Relaxed structures: P-6m2 LiPd(10-11) on Pnma YFeO3(110)

4 cells of LiPd(10-11) on 1 of YFeO3(110), with [1-210] along [001]; the film is strained by −1.4% and −4.8% in the plane and +3.4% along its normal. The learned potential PET-MAD placed the film on the substrate, for up to three pairs of terminations. DFT then relaxed up to 6 Å on each side of the interface, with the rest of the substrate held and the rest of the film rigid, and the same atoms of each slab alone.

The interface (20 Fe, 24 Li, 60 O, 24 Pd and 20 Y atoms), relaxed in r2SCAN+rVV10:
148
Lattice="5.2531 0 0 0 9.4075 0 0 0 48" pbc="T T F"
O 0.61 1.928 6.69
Y 5.139 4.022 6.702
O 2.923 3.968 6.802
O 4.502 6.119 7.147
Fe 0.044 0.779 7.942
Fe 2.839 5.56 7.868
O 0.977 4.454 8.507
Y 2.405 2.622 8.591
O 2.099 7.083 8.639
O 4.369 8.872 8.839
O 1.621 0.537 8.959
O 4.559 2.222 9.036
Y 5.238 6.773 9.126
O 3.607 4.76 9.445
Fe 2.664 8.552 9.825
Fe 5.207 3.838 10.096
O 1.542 2.841 10.651
Y 0.096 0.847 10.839
O 0.545 5.492 10.972
O 3.674 7.247 11.042
O 1.065 8.214 11.088
O 3.186 0.557 11.239
Y 2.707 5.218 11.437
O 4.205 3.188 11.624
Fe 2.627 2.211 12.199
Fe 0 6.915 12.199
O 1.009 1.217 12.824
Y 2.527 8.67 13.008
O 2.045 3.862 13.149
O 4.244 5.559 13.313
O 1.617 6.611 13.333
O 4.672 8.308 13.498
Y 5.154 3.5 13.639
O 3.636 1.546 13.823
Fe 0 0.551 14.447
Fe 2.627 5.255 14.447
O 1.617 8.965 15.072
Y 0.099 7.01 15.256
O 0.582 2.202 15.396
O 3.636 3.899 15.561
O 1.009 4.951 15.581
O 3.208 6.648 15.746
Y 2.726 1.84 15.887
O 4.244 9.293 16.071
Fe 0 3.595 16.695
Fe 2.627 8.299 16.695
O 1.009 7.305 17.319
Y 2.527 5.35 17.503
O 2.045 0.542 17.644
O 4.244 2.24 17.809
O 1.617 3.291 17.829
O 4.672 4.988 17.994
Y 5.154 0.18 18.134
O 3.636 7.633 18.319
Fe 2.627 1.935 18.943
Fe 0 6.639 18.943
O 1.617 5.645 19.567
Y 0.099 3.69 19.751
O 0.582 8.29 19.892
O 3.636 0.58 20.057
O 1.009 1.631 20.077
O 3.208 3.328 20.241
Y 2.726 7.928 20.382
O 4.244 5.974 20.566
Fe 0 0.276 21.191
Fe 2.627 4.979 21.191
O 1.009 3.985 21.815
Y 2.527 2.031 21.999
O 2.045 6.63 22.14
O 4.244 8.327 22.304
O 1.617 9.379 22.324
O 4.672 1.669 22.489
Y 5.154 6.268 22.63
O 3.636 4.314 22.814
Fe 5.249 3.354 23.41
Fe 2.629 7.989 23.428
O 1.59 2.317 24.026
Y 0.128 0.342 24.196
O 0.619 4.972 24.429
O 3.235 0.015 24.63
O 3.678 6.699 24.591
O 1.035 7.71 24.6
O 4.228 2.703 25.002
Y 2.752 4.654 25.006
Fe 2.65 1.672 25.504
Fe 0.074 6.354 25.81
O 1.131 0.647 26.24
Y 2.664 8.127 26.425
O 2.058 3.145 26.73
O 4.272 5.02 26.741
O 1.778 6.074 26.904
O 3.825 0.919 27.047
Y 5.116 3.015 27.009
O 4.736 7.726 27.148
Fe 0.147 9.399 27.77
Fe 2.893 5.107 28.254
Li 0.624 6.794 28.411
O 1.814 8.675 28.447
Y 2.551 1.577 28.639
O 0.409 1.727 28.85
O 3.665 3.487 28.942
Li 2.77 7.944 29.815
Li 5.235 3.265 29.98
Li 2.953 3.593 30.637
Pd 1.637 5.64 30.614
Pd 4.266 5.775 30.645
Pd 0.392 0.882 30.95
Pd 3.046 0.932 31.194
Li 0.346 7.629 31.663
Li 3.027 7.19 32.456
Li 1.611 2.487 32.636
Li 4.365 2.479 32.692
Pd 0.354 4.73 32.801
Pd 2.986 4.685 32.891
Pd 1.693 9.3 33.145
Pd 4.364 9.309 33.164
Li 4.35 6.05 34.652
Li 1.668 6.053 34.651
Li 3.01 1.344 34.828
Li 0.391 1.33 34.869
Pd 1.686 3.542 35.038
Pd 4.321 3.543 35.056
Pd 0.396 8.185 35.175
Pd 3.021 8.173 35.16
Li 1.701 0.094 36.971
Li 4.327 0.094 36.971
Li 0.388 4.798 36.971
Li 3.014 4.798 36.971
Pd 0.391 2.296 37.205
Pd 3.018 2.296 37.205
Pd 1.704 7 37.205
Pd 4.331 7 37.205
Li 1.697 3.546 39.105
Li 4.323 3.546 39.105
Li 0.383 8.25 39.105
Li 3.01 8.25 39.105
Pd 1.707 1.083 39.31
Pd 4.334 1.083 39.31
Pd 0.394 5.787 39.31
Pd 3.021 5.787 39.31
Pd 1.712 4.52 41.333
Pd 4.338 4.52 41.333
Pd 0.399 9.224 41.333
Pd 3.025 9.224 41.333
Li 0.394 2.296 41.384
Li 3.021 2.296 41.384
Li 1.707 7 41.384
Li 4.334 7 41.384

The strained slab of P-6m2 LiPd(10-11) alone (24 Li and 24 Pd atoms), relaxed in r2SCAN+rVV10:
48
Lattice="5.2531 0 0 0 9.4075 0 0 0 24" pbc="T T F"
Li 5.032 3.703 6.446
Li 2.405 3.706 6.469
Li 2.307 8.416 6.452
Li 4.934 8.413 6.46
Pd 0.551 1.308 7.009
Pd 3.177 1.308 7.009
Pd 1.557 6.014 7.007
Pd 4.184 6.01 7.007
Li 1.729 2.53 8.786
Li 4.356 2.534 8.78
Li 0.377 7.236 8.781
Li 3.003 7.238 8.779
Pd 0.345 4.695 9.011
Pd 2.971 4.696 9.014
Pd 1.766 9.399 9.014
Pd 4.392 9.401 9.015
Li 0.418 1.271 10.87
Li 3.045 1.271 10.87
Li 1.691 5.975 10.869
Li 4.318 5.974 10.869
Pd 1.699 3.478 11.16
Pd 4.326 3.477 11.159
Pd 0.417 8.181 11.16
Pd 3.043 8.181 11.16
Li 1.713 0.056 13.027
Li 4.34 0.056 13.027
Li 0.4 4.76 13.027
Li 3.027 4.76 13.027
Pd 0.403 2.258 13.261
Pd 3.03 2.258 13.261
Pd 1.717 6.962 13.261
Pd 4.343 6.962 13.261
Li 1.709 3.508 15.16
Li 4.336 3.508 15.16
Li 0.396 8.212 15.16
Li 3.022 8.212 15.16
Pd 1.72 1.044 15.365
Pd 4.346 1.044 15.365
Pd 0.407 5.748 15.365
Pd 3.033 5.748 15.365
Li 0.407 2.258 17.439
Li 3.033 2.258 17.439
Pd 1.724 4.482 17.389
Pd 4.351 4.482 17.389
Li 1.72 6.962 17.439
Li 4.346 6.962 17.439
Pd 0.411 9.186 17.389
Pd 3.038 9.186 17.389

The interface (20 Fe, 24 Li, 60 O, 24 Pd and 20 Y atoms), relaxed in r2SCAN+rVV10:
148
Lattice="5.2531 0 0 0 9.4075 0 0 0 48" pbc="T T F"
O 0.538 9.022 6.685
O 3.393 1.252 7.093
O 3.698 6.58 7.237
Y 2.548 8.656 7.162
Fe 5.028 0.721 7.887
Fe 2.511 5.604 8.174
O 1.206 4.359 8.361
Y 2.589 2.501 8.72
O 1.83 7.228 8.908
O 1.544 0.527 9.105
O 4.782 2.257 9.133
O 4.13 8.871 9.101
Y 4.962 6.833 9.188
O 3.693 4.801 9.47
Fe 0.086 3.873 10.077
Fe 2.529 8.58 10.183
O 1.642 2.903 10.776
Y 0.084 0.934 10.941
O 0.578 5.533 10.991
O 3.618 7.202 11.214
O 0.999 8.287 11.342
O 3.18 0.582 11.415
Y 2.74 5.135 11.564
O 4.251 3.189 11.713
Fe 2.627 2.211 12.349
Fe 0 6.915 12.349
O 1.009 1.217 12.973
Y 2.527 8.67 13.157
O 2.045 3.862 13.298
O 4.244 5.559 13.463
O 1.617 6.611 13.483
O 4.672 8.308 13.647
Y 5.154 3.5 13.788
O 3.636 1.546 13.972
Fe 0 0.551 14.597
Fe 2.627 5.255 14.597
O 1.617 8.965 15.221
Y 0.099 7.01 15.405
O 0.582 2.202 15.546
O 3.636 3.899 15.71
O 1.009 4.951 15.73
O 3.208 6.648 15.895
Y 2.726 1.84 16.036
O 4.244 9.293 16.22
Fe 0 3.595 16.844
Fe 2.627 8.299 16.844
O 1.009 7.305 17.469
Y 2.527 5.35 17.653
O 2.045 0.542 17.794
O 4.244 2.24 17.958
O 1.617 3.291 17.978
O 4.672 4.988 18.143
Y 5.154 0.18 18.284
O 3.636 7.633 18.468
Fe 2.627 1.935 19.092
Fe 0 6.639 19.092
O 1.617 5.645 19.716
Y 0.099 3.69 19.9
O 0.582 8.29 20.041
O 3.636 0.58 20.206
O 1.009 1.631 20.226
O 3.208 3.328 20.391
Y 2.726 7.928 20.532
O 4.244 5.974 20.716
Fe 0 0.276 21.34
Fe 2.627 4.979 21.34
O 1.009 3.985 21.964
Y 2.527 2.031 22.148
O 2.045 6.63 22.289
O 4.244 8.327 22.454
O 1.617 9.379 22.474
O 4.672 1.669 22.638
Y 5.154 6.268 22.779
O 3.636 4.314 22.963
Fe 0.022 3.321 23.578
Fe 2.635 8.031 23.595
O 1.659 2.349 24.198
Y 0.119 0.415 24.415
O 0.585 4.987 24.532
O 3.618 6.633 24.63
O 0.986 7.753 24.767
O 3.227 9.388 24.91
Y 2.725 4.565 24.962
O 4.311 2.619 25.196
Fe 5.159 6.4 25.775
Fe 2.723 1.624 25.88
O 1.054 0.729 26.479
O 2.11 3.275 26.73
Y 2.368 8.198 26.698
O 4.241 4.907 26.886
O 1.606 6.087 26.965
Y 0.014 2.829 27.245
O 4.448 7.641 27.171
O 3.754 1.037 27.499
Fe 2.534 4.701 27.937
Fe 5.126 0.042 28.249
Y 0.01 6.231 28.667
O 1.321 8.307 28.798
O 0.904 4.167 28.937
O 3.52 5.033 29.52
Li 2.868 8.847 29.721
Li 4.838 3.892 30.331
Li 2.135 4.085 30.396
Pd 4.65 1.385 30.595
Li 0.645 8.587 30.559
Pd 2.01 1.606 30.813
Pd 3.452 6.453 31.133
Pd 0.845 6.283 31.34
Li 3.395 0.243 32.399
Li 0.757 0.462 32.694
Pd 3.435 2.795 32.79
Pd 0.79 2.919 32.834
Li 4.691 5.021 32.822
Li 2.192 5.009 32.889
Pd 2.136 7.676 33.145
Pd 4.752 7.669 33.139
Li 2.137 1.621 34.717
Li 4.736 1.628 34.743
Li 0.814 6.291 34.86
Li 3.445 6.319 34.908
Pd 2.123 4.068 35.115
Pd 4.745 4.076 35.084
Pd 3.444 8.872 35.147
Pd 0.816 8.861 35.174
Li 0.81 2.828 36.998
Li 3.436 2.828 36.998
Li 2.123 7.532 36.998
Li 4.75 7.532 36.998
Pd 2.126 0.626 37.232
Pd 4.753 0.626 37.232
Pd 0.813 5.33 37.232
Pd 3.44 5.33 37.232
Li 2.119 4.08 39.131
Li 4.745 4.08 39.131
Li 0.806 8.784 39.131
Li 3.432 8.784 39.131
Pd 0.816 1.84 39.337
Pd 3.443 1.84 39.337
Pd 2.13 6.543 39.337
Pd 4.756 6.543 39.337
Li 2.13 0.626 41.41
Li 4.756 0.626 41.41
Pd 2.134 3.106 41.36
Pd 4.761 3.106 41.36
Li 0.816 5.33 41.41
Li 3.443 5.33 41.41
Pd 0.821 7.81 41.36
Pd 3.447 7.81 41.36
